Relaxed crystal structures

Sc10Pt9 (I4/m), relaxed in r2SCAN:
{"group": "I4/m", "cell": {"a": 10.295, "c": 6.585}, "sites": [["Pt", "2b", 0, 0, 0.5], ["Pt", "8h", 0.3002, 0.8904, 0], ["Pt", "8h", 0.4037, 0.1979, 0], ["Sc", "16i", 0.1972, 0.0977, 0.2453], ["Sc", "4d", 0, 0.5, 0.25]]}

Sc9Pt10 (I4/m), relaxed in r2SCAN:
{"group": "I4/m", "cell": {"a": 10.12, "c": 6.806}, "sites": [["Sc", "2b", 0, 0, 0.5], ["Sc", "8h", 0.2595, 0.9127, 0], ["Sc", "8h", 0.4032, 0.1908, 0], ["Pt", "16i", 0.2159, 0.1082, 0.2831], ["Pt", "4d", 0, 0.5, 0.25]]}

Ca2Sc8Pt9 (R-3m), relaxed in r2SCAN:
{"group": "R-3m", "cell": {"a": 4.636, "c": 58.645}, "sites": [["Ca", "6c", 0, 0, 0.3508], ["Pt", "6c", 0, 0, 0.706], ["Sc", "6c", 0, 0, 0.0527], ["Pt", "6c", 0, 0, 0.4039], ["Sc", "6c", 0, 0, 0.7525], ["Pt", "6c", 0, 0, 0.1012], ["Sc", "6c", 0, 0, 0.4514], ["Pt", "6c", 0, 0, 0.8009], ["Sc", "6c", 0, 0, 0.1504], ["Pt", "3b", 0, 0, 0.5]]}

Ca3Sc7Pt9 (R3m), relaxed in r2SCAN:
{"group": "R3m", "cell": {"a": 4.665, "c": 58.887}, "sites": [["Ca", "3a", 0, 0, 0.3516], ["Pt", "3a", 0, 0, 0.7037], ["Ca", "3a", 0, 0, 0.0537], ["Pt", "3a", 0, 0, 0.4089], ["Sc", "3a", 0, 0, 0.7543], ["Pt", "3a", 0, 0, 0.106], ["Sc", "3a", 0, 0, 0.4542], ["Pt", "3a", 0, 0, 0.8029], ["Sc", "3a", 0, 0, 0.1528], ["Pt", "3a", 0, 0, 0.5024], ["Ca", "3a", 0, 0, 0.6499], ["Pt", "3a", 0, 0, 0.2949], ["Sc", "3a", 0, 0, 0.9483], ["Pt", "3a", 0, 0, 0.5973], ["Sc", "3a", 0, 0, 0.2489], ["Pt", "3a", 0, 0, 0.9004], ["Sc", "3a", 0, 0, 0.5503], ["Pt", "3a", 0, 0, 0.2009], ["Sc", "3a", 0, 0, 0.8516]]}

CaSc8Pt10 (I4/m), relaxed in r2SCAN:
{"group": "I4/m", "cell": {"a": 10.563, "c": 6.444}, "sites": [["Ca", "2b", 0, 0, 0.5], ["Sc", "8h", 0.2639, 0.9164, 0], ["Sc", "8h", 0.4081, 0.1945, 0], ["Pt", "16i", 0.2292, 0.1145, 0.2729], ["Pt", "4d", 0, 0.5, 0.25]]}

Sc9Pt10 (P4/m), relaxed in r2SCAN:
{"group": "P4/m", "cell": {"a": 10.189, "c": 3.279}, "sites": [["Sc", "1c", 0.5, 0.5, 0], ["Sc", "4j", 0.293, 0.9031, 0], ["Sc", "4j", 0.3872, 0.1968, 0], ["Pt", "4k", 0.1849, 0.0922, 0.5], ["Pt", "4k", 0.2915, 0.4105, 0.5], ["Pt", "2f", 0, 0.5, 0.5]]}

Sc4Pt5 (P4/m), relaxed in r2SCAN:
{"group": "P4/m", "cell": {"a": 6.956, "c": 3.386}, "sites": [["Sc", "4j", 0.3924, 0.8079, 0], ["Pt", "4k", 0.2883, 0.0987, 0.5], ["Pt", "1d", 0.5, 0.5, 0.5]]}

Ca2Sc8Pt9 (I4/mmm), relaxed in r2SCAN:
{"group": "I4/mmm", "cell": {"a": 3.325, "c": 65.745}, "sites": [["Pt", "2a", 0, 0, 0], ["Pt", "4e", 0, 0, 0.0495], ["Pt", "4e", 0, 0, 0.0983], ["Pt", "4e", 0, 0, 0.1465], ["Pt", "4e", 0, 0, 0.1943], ["Sc", "4e", 0, 0, 0.4753], ["Sc", "4e", 0, 0, 0.4262], ["Sc", "4e", 0, 0, 0.3772], ["Sc", "4e", 0, 0, 0.328], ["Ca", "4e", 0, 0, 0.2767]]}

Ca2Sc8Pt9 (P4/mmm), relaxed in r2SCAN:
{"group": "P4/mmm", "cell": {"a": 3.321, "c": 33.159}, "sites": [["Pt", "1a", 0, 0, 0], ["Pt", "2g", 0, 0, 0.0984], ["Pt", "2g", 0, 0, 0.1954], ["Pt", "2g", 0, 0, 0.291], ["Pt", "2g", 0, 0, 0.3856], ["Sc", "2h", 0.5, 0.5, 0.049], ["Sc", "2h", 0.5, 0.5, 0.1466], ["Sc", "2h", 0.5, 0.5, 0.2439], ["Sc", "2h", 0.5, 0.5, 0.3415], ["Ca", "2h", 0.5, 0.5, 0.4429]]}
